Relaxed structures: Al0.1875Ga0.8125N/In0.0625Al0.25Ga0.6875N on Al0.1875Ga0.8125N(0001)

Each layer is strained to the substrate's lattice, and an alloy is one quasirandom cell.

Bulk In0.0625Al0.25Ga0.6875N, strained in its (0001) plane (4 Al, 11 Ga, 1 In and 16 N atoms), relaxed in r2SCAN+rVV10:
32
Lattice="6.334 0 0 -3.167 5.4854 0 0 0 10.3694" pbc="T T T"
N 4.788 0.937 0.608
N 3.173 3.658 0.631
N -0.003 3.617 0.657
N 1.55 0.932 0.839
Al -0.019 1.835 1.32
Ga 3.19 1.836 1.323
Ga -1.582 4.552 1.338
Ga 1.584 4.577 1.271
N -0.016 1.839 3.216
N 1.582 4.573 3.224
N 3.174 1.838 3.272
N -1.587 4.562 3.279
Ga 1.573 0.921 3.885
Ga 4.754 0.909 3.892
Ga 0.008 3.659 3.901
Ga 3.154 3.665 3.913
N 4.753 0.863 5.832
N 1.581 0.878 5.854
N 0.013 3.698 5.856
N 3.154 3.7 5.866
Al -1.582 4.554 6.436
Ga -0.016 1.835 6.459
Ga 3.183 1.832 6.457
Al 1.582 4.573 6.484
N -1.578 4.462 8.306
N -0.124 1.858 8.389
N 3.294 1.855 8.393
N 1.581 4.614 8.4
Ga 3.177 3.657 9.036
In 1.583 0.904 9.096
Al 4.755 0.92 9.057
Ga -0.007 3.654 9.052

A superlattice of the two layers (11 Al, 36 Ga, 1 In and 48 N atoms), relaxed in r2SCAN:
96
Lattice="6.334 0 0 -3.167 5.4854 0 0 0 30.9936" pbc="T T T"
N 1.579 0.96 0.677
N 4.747 0.956 0.691
N -0.001 3.619 0.668
N 3.161 3.619 0.665
Al -0.002 1.829 1.278
Al 3.162 1.832 1.282
Ga -1.589 4.576 1.284
Ga 1.582 4.573 1.294
N -0.002 1.831 3.167
N 3.164 1.872 3.183
N -1.621 4.554 3.24
N 1.615 4.554 3.245
Ga 1.581 0.923 3.839
Ga 4.747 0.924 3.838
Al 3.165 3.652 3.842
Ga -0.003 3.654 3.851
N 3.165 3.656 5.741
N 1.581 0.918 5.791
N 4.749 0.919 5.791
N -0.002 3.656 5.802
Ga -0.002 1.828 6.441
Ga 3.165 1.836 6.428
Ga -1.592 4.571 6.427
Ga 1.588 4.571 6.426
N -0.001 1.828 8.391
N 3.166 1.831 8.38
N -1.587 4.575 8.387
N 1.585 4.575 8.386
Ga 1.586 0.918 9.037
Ga 4.747 0.918 9.037
Ga 0 3.659 9.028
Ga 3.166 3.656 9.031
N 1.587 0.954 11.003
N 4.748 0.954 11.004
N 0 3.62 10.984
N 3.167 3.616 10.982
Al 0.001 1.826 11.587
Al 3.167 1.828 11.603
Ga -1.585 4.571 11.609
Ga 1.585 4.571 11.61
N 0.001 1.827 13.474
N 3.168 1.867 13.503
N -1.615 4.552 13.562
N 1.617 4.552 13.563
Ga 1.583 0.922 14.159
Ga 4.754 0.923 14.158
Ga 0 3.645 14.167
Al 3.169 3.648 14.154
N 3.17 3.651 16.044
N 1.55 0.936 16.118
N 4.788 0.938 16.117
N 0 3.611 16.121
Al 0.002 1.827 16.74
Ga 3.168 1.833 16.733
Ga -1.587 4.567 16.727
Ga 1.591 4.566 16.718
N 0.004 1.828 18.638
N 3.168 1.831 18.688
N -1.584 4.568 18.681
N 1.589 4.566 18.664
Ga 1.581 0.913 19.323
Ga 4.758 0.908 19.305
Ga 0.008 3.654 19.313
Ga 3.164 3.66 19.33
N 1.585 0.874 21.29
N 4.755 0.862 21.252
N 0.012 3.695 21.276
N 3.16 3.697 21.289
Ga -0.015 1.833 21.884
Ga 3.188 1.83 21.885
Al -1.579 4.549 21.866
Al 1.584 4.571 21.902
N -1.577 4.457 23.738
N -0.125 1.857 23.817
N 3.297 1.854 23.825
N 1.583 4.611 23.825
In 1.584 0.901 24.521
Al 4.756 0.915 24.486
Ga -0.004 3.652 24.481
Ga 3.177 3.656 24.47
N 4.789 0.935 26.409
N 3.171 3.661 26.44
N -0.002 3.618 26.464
N 1.548 0.934 26.637
Al -0.021 1.834 27.122
Ga 3.19 1.835 27.121
Ga -1.582 4.556 27.142
Ga 1.583 4.58 27.087
N -0.019 1.836 29.019
N 3.174 1.834 29.069
N -1.587 4.568 29.089
N 1.58 4.58 29.054
Ga 1.573 0.927 29.694
Ga 4.75 0.921 29.72
Ga 0 3.654 29.708
Ga 3.16 3.659 29.712

A superlattice of the two layers (10 Al, 37 Ga, 1 In and 48 N atoms), relaxed in r2SCAN:
96
Lattice="6.334 0 0 -3.167 5.4854 0 0 0 30.9936" pbc="T T T"
N -0.002 1.828 0.634
N -1.621 4.551 0.59
N 1.616 4.55 0.597
N 3.165 1.868 0.65
Ga -0.003 3.666 1.246
Al 3.166 3.664 1.24
Ga 1.583 0.904 1.256
Ga 4.747 0.905 1.256
N 3.166 3.663 3.142
N 1.582 0.912 3.204
N 4.749 0.913 3.203
N -0.002 3.662 3.201
Ga -0.001 1.83 3.84
Ga 3.166 1.838 3.827
Ga -1.591 4.569 3.84
Ga 1.589 4.569 3.839
N -0.001 1.83 5.793
N 3.166 1.832 5.782
N -1.586 4.575 5.797
N 1.585 4.575 5.796
Ga 1.585 0.921 6.443
Ga 4.748 0.92 6.443
Ga 0 3.658 6.437
Ga 3.166 3.656 6.439
N 1.586 0.956 8.409
N 4.748 0.956 8.409
N 0 3.621 8.391
N 3.167 3.617 8.385
Al 0 1.828 8.995
Al 3.167 1.831 9.005
Ga -1.586 4.573 9.011
Ga 1.586 4.573 9.012
N 0 1.829 10.883
N 3.167 1.871 10.903
N -1.619 4.553 10.961
N 1.619 4.553 10.963
Ga 1.585 0.922 11.556
Ga 4.75 0.923 11.557
Ga 0 3.651 11.563
Al 3.168 3.65 11.559
N 1.585 0.917 13.508
N 4.751 0.919 13.509
N -0.001 3.653 13.511
N 3.17 3.652 13.454
Ga 3.167 1.836 14.147
Ga -1.59 4.567 14.139
Ga 1.592 4.566 14.131
Ga 0.002 1.828 14.156
N 0.004 1.829 16.109
N 3.166 1.832 16.104
N -1.585 4.569 16.096
N 1.589 4.566 16.079
Ga 4.751 0.904 16.732
Ga 0.007 3.662 16.742
Ga 3.163 3.661 16.75
Ga 1.586 0.91 16.753
N 1.586 0.873 18.717
N 4.752 0.862 18.677
N 0.011 3.699 18.703
N 3.159 3.697 18.71
Ga -0.017 1.833 19.303
Ga 3.188 1.831 19.309
Al -1.58 4.549 19.291
Al 1.584 4.571 19.325
N -0.125 1.856 21.236
N 3.295 1.853 21.247
N -1.579 4.458 21.161
N 1.582 4.612 21.245
In 1.582 0.902 21.945
Al 4.755 0.917 21.906
Ga -0.005 3.651 21.898
Ga 3.175 3.655 21.888
N 4.79 0.936 23.83
N -0.001 3.615 23.877
N 3.171 3.658 23.855
N 1.549 0.933 24.061
Al -0.02 1.835 24.544
Ga 3.191 1.836 24.542
Ga 1.583 4.577 24.498
Ga -1.581 4.551 24.554
N -0.019 1.84 26.443
N 3.174 1.838 26.494
N -1.587 4.561 26.495
N 1.58 4.574 26.459
Ga 1.573 0.919 27.101
Ga 4.751 0.913 27.126
Ga 0.001 3.659 27.131
Ga 3.159 3.664 27.135
N 1.58 0.875 29.063
N 4.748 0.871 29.077
N 0 3.7 29.096
N 3.161 3.701 29.092
Ga -0.001 1.829 29.688
Ga 3.162 1.832 29.692
Al -1.589 4.57 29.683
Al 1.583 4.568 29.695
